Relaxed structures: P63/mmc LaSeF(10-10) on C2/m Al2O3(100)

2 cells of LaSeF(10-10) on 4 of Al2O3(100), with [1-210] along [021]; the film is strained by −0.7% and −4.9% in the plane and +2.8% along its normal. The learned potential PET-MAD placed the film on the substrate, for up to three pairs of terminations. DFT then relaxed up to 6 Å on each side of the interface, with the rest of the substrate held and the rest of the film rigid, and the same atoms of each slab alone.

The interface (64 Al, 20 F, 20 La, 96 O and 20 Se atoms), relaxed in r2SCAN+rVV10:
220
Lattice="5.8057 5.6097 0 -5.8057 5.6097 0 0 0 56" pbc="T T F"
O -4.354 6.749 6.746
O -1.451 6.749 6.746
O 1.452 6.749 6.746
O 4.355 6.749 6.746
O -4.355 4.311 6.77
O -1.452 4.311 6.77
O 1.451 4.311 6.77
O 4.354 4.311 6.77
Al -2.903 5.534 7.004
Al 0 5.534 7.004
Al 2.903 5.534 7.004
Al 0 11.144 7.004
Al -1.451 2.719 7.584
Al 1.452 2.719 7.584
Al -1.451 8.329 7.584
Al 1.452 8.329 7.584
O 0.001 2.703 8.599
O -2.902 8.312 8.599
O 0.001 8.312 8.599
O 2.903 8.312 8.599
O -2.902 5.559 8.823
O 0.001 5.559 8.823
O 2.904 5.559 8.823
O 0.001 11.168 8.823
Al -4.354 5.522 9.79
Al -1.451 5.522 9.79
Al 1.452 5.522 9.79
Al 4.355 5.522 9.79
Al 0.001 2.798 10.481
Al -2.902 8.408 10.481
Al 0.001 8.408 10.481
Al 2.904 8.408 10.481
O -1.451 3.965 10.573
O 1.452 3.965 10.573
O -1.451 9.575 10.573
O 1.452 9.575 10.573
O -1.451 1.454 10.679
O 1.452 1.454 10.679
O -1.451 7.064 10.679
O 1.452 7.064 10.679
O 0 2.636 12.427
O -2.903 8.245 12.427
O 0 8.245 12.427
O 2.903 8.245 12.427
O 0 0.106 12.555
O -2.903 5.715 12.555
O 0 5.715 12.555
O 2.903 5.715 12.555
Al -4.354 6.894 12.597
Al -1.451 6.894 12.597
Al 1.451 6.894 12.597
Al 4.354 6.894 12.597
Al -2.903 4.162 13.365
Al 0 4.162 13.365
Al 2.903 4.162 13.365
Al 0 9.772 13.365
O -1.451 4.113 14.347
O 1.451 4.113 14.347
O -1.451 9.723 14.347
O 1.451 9.723 14.347
O -1.451 1.406 14.455
O 1.451 1.406 14.455
O -1.451 7.016 14.455
O 1.451 7.016 14.455
Al 0 1.357 15.437
Al -2.903 6.966 15.437
Al 0 6.966 15.437
Al 2.903 6.966 15.437
Al -4.354 4.235 16.205
Al -1.451 4.235 16.205
Al 1.451 4.235 16.205
Al 4.354 4.235 16.205
O -2.903 5.413 16.247
O 0 5.413 16.247
O 2.903 5.413 16.247
O 0 11.023 16.247
O -2.903 2.883 16.375
O 0 2.883 16.375
O 2.903 2.883 16.375
O 0 8.493 16.375
O -1.451 4.061 18.128
O 1.451 4.061 18.128
O -1.451 9.671 18.128
O 1.451 9.671 18.128
O -1.451 1.531 18.257
O 1.451 1.531 18.257
Al 0 2.709 18.299
O -1.451 7.141 18.257
O 1.451 7.141 18.257
Al -2.903 8.319 18.299
Al 0 8.319 18.299
Al 2.903 8.319 18.299
Al -4.354 5.587 19.067
Al -1.451 5.587 19.067
Al 1.451 5.587 19.067
Al 4.354 5.587 19.067
O -2.903 5.538 20.048
O 0 5.538 20.048
O 2.903 5.538 20.048
O 0 11.148 20.048
O -2.903 2.831 20.157
O 0 2.831 20.157
O 2.903 2.831 20.157
O 0 8.441 20.157
Al -1.451 2.782 21.139
Al 1.451 2.782 21.139
Al -1.451 8.392 21.139
Al 1.451 8.392 21.139
Al 0 0.05 21.907
Al -2.903 5.66 21.907
Al 0 5.66 21.907
Al 2.903 5.66 21.907
O -4.354 6.838 21.949
O -1.451 6.838 21.949
O 1.451 6.838 21.949
O 4.354 6.838 21.949
O -4.354 4.308 22.077
O -1.451 4.308 22.077
O 1.451 4.308 22.077
O 4.354 4.308 22.077
O -2.901 5.479 23.828
O 0.006 5.493 23.838
O 2.895 5.492 23.837
O 0.002 11.092 23.829
O 0 2.981 23.938
O 2.901 2.979 23.943
O -2.906 2.966 23.954
Al -1.453 4.141 24.024
Al 1.449 4.15 24.025
O 0.008 8.578 23.956
Al -1.449 9.75 24.016
Al 1.456 9.747 24.026
Al 0.002 1.42 24.706
Al -2.904 7.024 24.707
Al 0.02 7.026 24.753
Al 2.885 7.023 24.752
O -4.354 6.989 25.676
O -1.456 6.976 25.678
O 4.361 7.003 25.679
O 1.453 6.993 25.761
O -4.338 4.225 25.915
O -1.451 4.234 25.909
O 1.436 4.246 25.913
O 4.355 4.239 25.882
Al -2.889 4.232 26.931
Al -0.012 4.205 26.93
Al 2.907 4.227 26.896
Al -0.004 9.82 26.897
Al -1.419 1.376 27.479
Al 1.451 1.403 27.498
Al -1.484 7.042 27.477
Al 1.453 7.016 27.635
O 0.014 0.168 27.747
O 0.018 2.608 27.717
O -2.918 5.817 27.745
O 2.952 5.794 27.722
O -0.05 8.239 27.693
O -2.917 8.257 27.718
O -0.037 5.764 27.832
O 2.942 8.271 27.807
F -1.445 4.204 29.52
F 1.448 7.034 29.481
La -2.891 2.874 30.735
La -0.005 5.556 30.727
Se 0.03 2.742 31.841
Se 2.932 5.581 31.829
Se -2.919 5.691 31.838
Se -0.02 8.461 31.834
F -2.896 2.83 33.142
La 2.909 2.824 33.098
La -5.8 5.61 33.098
F 0.005 5.602 33.14
F 1.459 1.41 34.366
La -1.444 4.216 34.414
F 4.36 4.218 34.368
La 1.457 7.021 34.389
Se -1.445 1.411 35.614
Se -4.348 4.215 35.616
Se 1.459 4.217 35.616
Se -1.443 7.022 35.614
La 1.46 1.412 36.826
La 4.362 4.216 36.826
F -1.446 4.217 36.882
F 1.457 7.022 36.882
F 0.007 0.01 38.099
F 2.91 2.815 38.099
La -2.896 2.815 38.156
La 0.007 5.62 38.156
Se 0.011 2.815 39.361
Se -2.892 5.619 39.365
Se 2.914 5.62 39.361
Se 0.011 8.424 39.365
La 0.008 0.009 40.57
F -2.897 2.814 40.626
La 2.911 2.814 40.57
F 0.006 5.619 40.626
F 1.459 1.413 41.843
F 4.362 4.218 41.843
La -1.445 4.217 41.9
La 1.458 7.022 41.9
Se -1.444 1.411 43.099
Se -4.346 4.216 43.106
Se 1.459 4.216 43.099
Se -1.443 7.021 43.106
La 1.46 1.416 44.319
La 4.362 4.221 44.319
F -1.448 4.218 44.352
F 1.455 7.023 44.352
F 0.01 0.01 45.589
La -2.901 2.816 45.641
F 2.913 2.815 45.589
La 0.002 5.62 45.641
Se -0.005 2.859 46.853
Se -2.883 5.581 46.855
Se 2.898 5.663 46.853
Se 0.02 8.386 46.855
La 0 0.008 48.002
La 2.903 2.813 48.002
F 1.45 1.413 49.286
F 4.352 4.218 49.286

The strained slab of P63/mmc LaSeF(10-10) alone (20 F, 20 La and 20 Se atoms), relaxed in r2SCAN+rVV10:
60
Lattice="5.8057 5.6097 0 -5.8057 5.6097 0 0 0 33.6" pbc="T T F"
F -1.444 4.214 6.879
F 1.459 7.02 6.879
La -2.895 2.814 8.161
La 0.008 5.619 8.161
Se 0.029 2.766 9.285
Se 2.931 5.571 9.284
Se -2.912 5.669 9.283
Se -0.008 8.474 9.284
La 0.011 0.011 10.545
La 2.914 2.816 10.545
F -2.894 2.815 10.564
F 0.01 5.619 10.564
F 1.462 1.414 11.807
La -1.441 4.217 11.835
F 4.366 4.218 11.807
La 1.462 7.022 11.835
Se -1.44 1.413 13.048
Se -4.343 4.217 13.048
Se 1.462 4.217 13.047
Se -1.44 7.022 13.048
F -1.441 4.218 14.319
La -4.341 7.022 14.262
F 1.462 7.023 14.319
La -1.438 9.827 14.262
F 0.012 0.011 15.536
F 2.915 2.816 15.536
La -2.891 2.816 15.592
La 0.012 5.621 15.592
Se 0.016 2.816 16.798
Se -2.887 5.62 16.802
Se 2.919 5.621 16.798
Se 0.016 8.425 16.802
La -5.793 5.62 18.006
La -2.89 8.425 18.006
F -2.892 2.815 18.063
F 0.011 5.62 18.063
F 1.464 1.414 19.28
La -1.44 4.218 19.336
F 4.367 4.219 19.28
La 1.463 7.023 19.336
Se -1.439 1.412 20.536
Se -4.341 4.217 20.542
Se 1.464 4.217 20.536
Se -1.438 7.022 20.542
La 1.465 1.417 21.756
F -1.443 4.219 21.788
La 4.367 4.222 21.756
F 1.46 7.024 21.788
F -5.791 5.621 23.025
F -2.888 8.426 23.025
La -2.896 2.817 23.077
La 0.007 5.622 23.077
Se 0 2.86 24.289
Se -2.878 5.582 24.291
Se 2.903 5.665 24.289
Se 0.025 8.387 24.291
La 0.006 0.009 25.438
La 2.908 2.813 25.438
F 1.455 1.414 26.722
F 4.357 4.218 26.722
